Relaxed structures: Cmc21 BaMgF4(010) on Pnma LaScO3(001)

2 cells of BaMgF4(010) on 1 of LaScO3(001), with [001] along [100]; the film is strained by +0.4% and −1.6% in the plane and +0.6% along its normal. The learned potential PET-MAD placed the film on the substrate, for up to three pairs of terminations. DFT then relaxed up to 6 Å on each side of the interface, with the rest of the substrate held and the rest of the film rigid, and the same atoms of each slab alone.

The interface (12 Ba, 48 F, 14 La, 12 Mg, 42 O and 14 Sc atoms), relaxed in r2SCAN+rVV10:
142
Lattice="5.7861 0 0 0 8.0829 0 0 0 53.76" pbc="T T F"
O 2.027 0.126 6.693
O 2.025 3.919 6.689
O 0.11 6.065 7.133
La 2.761 6.067 7.432
La 3.05 2.028 7.505
Sc 0.2 4.091 7.589
Sc 0.201 8.038 7.591
O 5.535 2.023 7.731
O 4.121 4.442 8.698
O 4.125 7.679 8.701
O 1.122 4.363 9.324
O 1.125 7.756 9.321
O 2.673 2.022 9.802
La 5.508 6.062 10.275
La 0.252 2.023 10.425
Sc 2.917 4.045 10.361
Sc 2.918 8.081 10.361
O 3.098 6.063 10.921
O 4.594 0.462 11.535
O 4.593 3.58 11.535
O 1.713 0.427 12.035
O 1.713 3.614 12.035
O 0.188 6.062 12.628
La 3.147 2.021 13.13
Sc 0 0 13.192
Sc 0 4.041 13.192
La 2.639 6.062 13.254
O 5.598 2.021 13.756
O 4.073 4.469 14.349
O 4.073 7.655 14.349
O 1.18 4.469 14.872
O 1.18 7.655 14.872
O 2.705 2.021 15.464
Sc 2.893 0 16.028
Sc 2.893 4.041 16.028
La 5.532 6.062 15.966
La 0.254 2.021 16.091
O 3.081 6.062 16.592
O 4.606 0.427 17.185
O 4.606 3.614 17.185
O 1.713 0.427 17.708
O 1.713 3.614 17.708
O 0.188 6.062 18.3
La 3.147 2.021 18.802
Sc 0 0 18.864
Sc 0 4.041 18.864
La 2.639 6.062 18.927
O 5.598 2.021 19.429
O 4.073 4.469 20.021
O 4.073 7.655 20.021
O 1.198 4.456 20.529
O 1.198 7.666 20.528
O 2.719 2.02 21.201
La 5.527 6.061 21.621
Sc 2.882 4.052 21.699
Sc 2.882 8.07 21.699
La 0.275 2.02 21.791
O 3.07 6.061 22.226
O 4.717 0.229 22.689
O 4.717 3.81 22.689
O 1.75 0.339 23.448
O 1.75 3.7 23.448
O 0.25 6.061 24.194
Sc 5.643 0.02 24.418
Sc 5.643 4.019 24.419
O 5.588 2.019 24.642
La 2.728 6.06 24.56
La 3.062 2.019 24.651
O 3.881 4.181 25.46
O 3.882 7.939 25.46
F 2.265 2.017 27.038
F 2.218 6.059 27.077
F 5.297 6.056 27.515
F 5.241 2.018 27.58
Ba 3.823 4.065 28.031
Ba 3.825 8.051 28.029
Mg 1.044 2.016 28.617
Mg 1.036 6.058 28.633
F 1.072 4.034 28.766
F 1.068 8.082 28.763
F 2.751 2.014 29.651
F 2.732 6.059 29.676
F 5.652 6.056 30.232
F 5.69 2.016 30.259
F 3.957 4.036 31.103
F 3.959 8.078 31.105
Mg 3.927 2.015 31.21
Mg 3.922 6.057 31.221
Ba 0.855 4.033 32.038
Ba 0.855 8.08 32.037
F 2.419 2.014 32.406
F 2.419 6.055 32.406
F 5.092 2.016 32.777
F 5.092 6.058 32.777
F 2.198 4.034 34.315
F 2.198 8.075 34.315
F 5.311 4.033 34.688
F 5.311 8.075 34.688
Ba 3.742 2.014 35.04
Ba 3.742 6.055 35.04
Mg 1.033 4.035 35.879
Mg 1.033 8.076 35.879
F 1.067 2.014 36.003
F 1.067 6.055 36.003
F 2.79 4.037 36.81
F 2.79 8.079 36.81
F 5.683 4.035 37.447
F 5.683 8.077 37.447
F 3.96 2.015 38.253
F 3.96 6.057 38.253
Mg 3.927 4.037 38.378
Mg 3.927 8.078 38.378
Ba 0.849 2.015 39.216
Ba 0.849 6.057 39.216
F 2.419 4.035 39.569
F 2.419 8.076 39.569
F 5.092 4.037 39.941
F 5.092 8.079 39.941
F 2.198 2.013 41.479
F 2.198 6.054 41.479
F 5.311 2.012 41.852
F 5.311 6.054 41.852
Ba 3.742 4.034 42.204
Ba 3.742 8.076 42.204
Mg 1.03 2.012 43.042
Mg 1.03 6.054 43.042
F 1.064 4.033 43.182
F 1.064 8.075 43.182
F 2.763 2.014 44.017
F 2.763 6.055 44.017
F 5.616 2.012 44.564
F 5.616 6.053 44.564
F 3.929 4.034 45.475
F 3.929 8.075 45.475
Mg 3.893 2.014 45.65
Mg 3.893 6.055 45.65
Ba 0.834 4.034 46.225
Ba 0.834 8.076 46.225
F 2.314 2.014 46.732
F 2.314 6.055 46.732
F 5.188 2.015 47.093
F 5.188 6.057 47.093

The strained slab of Cmc21 BaMgF4(010) alone (12 Ba, 48 F and 12 Mg atoms), relaxed in r2SCAN+rVV10:
72
Lattice="5.7861 0 0 0 8.0829 0 0 0 33.6" pbc="T T F"
F 2.289 2.014 6.843
F 2.289 6.052 6.843
F 5.189 2.013 7.187
F 5.189 6.053 7.186
Ba 3.709 4.033 7.712
Ba 3.708 8.075 7.706
Mg 0.979 2.012 8.269
Mg 0.979 6.054 8.269
F 1.005 4.033 8.46
F 1.005 8.075 8.454
F 2.679 2.011 9.376
F 2.679 6.056 9.376
F 5.62 2.011 9.902
F 5.62 6.055 9.901
F 3.928 4.033 10.736
F 3.928 8.075 10.74
Mg 3.895 2.012 10.889
Mg 3.895 6.055 10.889
Ba 0.829 4.034 11.692
Ba 0.83 8.075 11.694
F 2.391 2.012 12.077
F 2.391 6.053 12.077
F 5.064 2.014 12.449
F 5.064 6.056 12.449
F 2.17 4.032 13.986
F 2.17 8.073 13.986
F 5.283 4.031 14.36
F 5.283 8.073 14.36
Ba 3.714 2.012 14.711
Ba 3.714 6.053 14.711
Mg 1.005 4.033 15.55
Mg 1.005 8.074 15.55
F 1.039 2.012 15.675
F 1.039 6.053 15.675
F 2.762 4.035 16.481
F 2.762 8.076 16.481
F 5.655 4.033 17.118
F 5.655 8.075 17.118
F 3.932 2.013 17.925
F 3.932 6.055 17.925
Mg 3.899 4.035 18.05
Mg 3.899 8.076 18.05
Ba 0.821 2.014 18.887
Ba 0.821 6.055 18.887
F 2.391 4.033 19.241
F 2.391 8.074 19.241
F 5.064 4.035 19.613
F 5.064 8.077 19.613
F 2.17 2.011 21.151
F 2.17 6.052 21.151
F 5.283 2.01 21.523
F 5.283 6.052 21.523
Ba 3.714 4.032 21.875
Ba 3.714 8.074 21.875
Mg 1.002 2.01 22.713
Mg 1.002 6.052 22.713
F 1.036 4.031 22.853
F 1.036 8.073 22.853
F 2.735 2.012 23.689
F 2.735 6.053 23.689
F 5.588 2.01 24.236
F 5.588 6.051 24.236
F 3.901 4.032 25.147
F 3.901 8.073 25.147
Mg 3.865 2.012 25.322
Mg 3.865 6.053 25.322
Ba 0.806 4.032 25.896
Ba 0.806 8.074 25.896
F 2.286 2.011 26.403
F 2.286 6.053 26.403
F 5.16 2.014 26.764
F 5.16 6.055 26.764

The interface (12 Ba, 48 F, 14 La, 12 Mg, 42 O and 14 Sc atoms), relaxed in r2SCAN+rVV10:
142
Lattice="5.7861 0 0 0 8.0829 0 0 0 53.76" pbc="T T F"
O 3.635 0.083 6.721
O 1.977 3.937 6.789
O 0.246 6.12 7.232
La 2.69 6.165 7.632
La 3.037 2.162 7.68
Sc 0.191 4.121 7.707
Sc 5.449 8.001 7.68
O 5.593 2.027 7.961
O 4.074 4.418 8.756
O 4.284 7.495 9.165
O 1.315 7.734 9.206
O 1.11 4.314 9.463
O 2.726 2.021 9.991
La 0.249 2.026 10.545
Sc 2.928 4.052 10.528
La 5.61 6.052 10.466
Sc 2.899 8.072 10.55
O 3.047 6.041 11.112
O 4.588 0.496 11.739
O 4.627 3.619 11.659
O 1.713 0.427 12.202
O 1.713 3.614 12.202
O 0.188 6.062 12.794
La 3.147 2.021 13.296
Sc 0 0 13.358
Sc 0 4.041 13.358
La 2.639 6.062 13.421
O 5.598 2.021 13.922
O 4.073 4.469 14.515
O 4.073 7.655 14.515
O 1.18 4.469 15.038
O 1.18 7.655 15.038
O 2.705 2.021 15.63
La 5.532 6.062 16.132
Sc 2.893 0 16.195
Sc 2.893 4.041 16.195
La 0.254 2.021 16.257
O 3.081 6.062 16.759
O 4.606 0.427 17.351
O 4.606 3.614 17.351
O 1.713 0.427 17.874
O 1.713 3.614 17.874
O 0.188 6.062 18.467
Sc 0 0 19.031
La 3.147 2.021 18.969
Sc 0 4.041 19.031
La 2.639 6.062 19.093
O 5.598 2.021 19.595
O 4.073 4.469 20.188
O 4.073 7.655 20.188
O 1.154 4.433 20.739
O 1.193 7.616 20.656
O 2.787 2.043 21.317
Sc 2.893 0 21.831
La 5.528 6.069 21.848
La 0.169 2.029 21.939
Sc 2.864 4.041 21.853
O 3.004 6.057 22.387
O 4.673 3.808 22.944
O 4.529 0.238 23.136
O 1.545 0.579 23.242
O 1.74 3.694 23.674
O 0.193 6.061 24.345
Sc 0.308 0.065 24.649
Sc 5.639 3.976 24.678
La 2.752 5.91 24.718
La 3.084 1.96 24.754
O 5.526 1.962 24.941
O 3.842 4.107 25.671
O 2.179 8.003 25.698
F 1.476 5.667 27.089
F 1.591 2.276 27.155
F 4.453 6.234 27.352
F 4.388 1.867 27.481
Ba 2.884 8.053 28.136
Ba 3.158 4.038 28.181
Mg 0.204 2.019 28.523
Mg 0.18 6.02 28.515
F 0.268 8.058 28.683
F 0.065 4.019 28.813
F 1.807 2.021 29.724
F 1.796 6.018 29.702
F 4.698 6.081 30.106
F 4.748 1.956 30.165
F 3.113 4.021 31.112
F 3.054 8.056 31.121
Mg 3.052 1.991 31.211
Mg 3.043 6.045 31.209
Ba 0.001 4.013 31.984
Ba 5.778 8.061 32.002
F 1.548 1.995 32.386
F 1.548 6.037 32.386
F 4.221 1.998 32.758
F 4.221 6.039 32.758
F 1.327 4.015 34.295
F 1.327 8.056 34.295
F 4.44 4.014 34.668
F 4.44 8.056 34.668
Ba 2.871 1.995 35.02
Ba 2.871 6.036 35.02
Mg 0.162 4.016 35.859
Mg 0.162 8.057 35.859
F 0.196 1.995 35.983
F 0.196 6.037 35.983
F 1.919 4.018 36.79
F 1.919 8.06 36.79
F 4.812 4.016 37.427
F 4.812 8.058 37.427
F 3.089 1.997 38.234
F 3.089 6.038 38.234
Mg 3.056 4.018 38.358
Mg 3.056 8.059 38.358
Ba 5.764 1.997 39.196
Ba 5.764 6.038 39.196
F 1.548 4.016 39.55
F 1.548 8.057 39.55
F 4.221 4.018 39.922
F 4.221 8.06 39.922
F 1.327 1.994 41.459
F 1.327 6.035 41.459
F 4.44 1.994 41.832
F 4.44 6.035 41.832
Ba 2.871 4.016 42.184
Ba 2.871 8.057 42.184
Mg 0.159 1.993 43.022
Mg 0.159 6.035 43.022
F 0.193 4.014 43.162
F 0.193 8.056 43.162
F 1.892 1.995 43.998
F 1.892 6.036 43.998
F 4.745 1.993 44.544
F 4.745 6.034 44.544
F 3.058 4.015 45.456
F 3.058 8.056 45.456
Mg 3.022 1.995 45.631
Mg 3.022 6.036 45.631
Ba 5.749 4.016 46.205
Ba 5.749 8.057 46.205
F 1.443 1.995 46.712
F 1.443 6.036 46.712
F 4.317 1.997 47.073
F 4.317 6.038 47.073
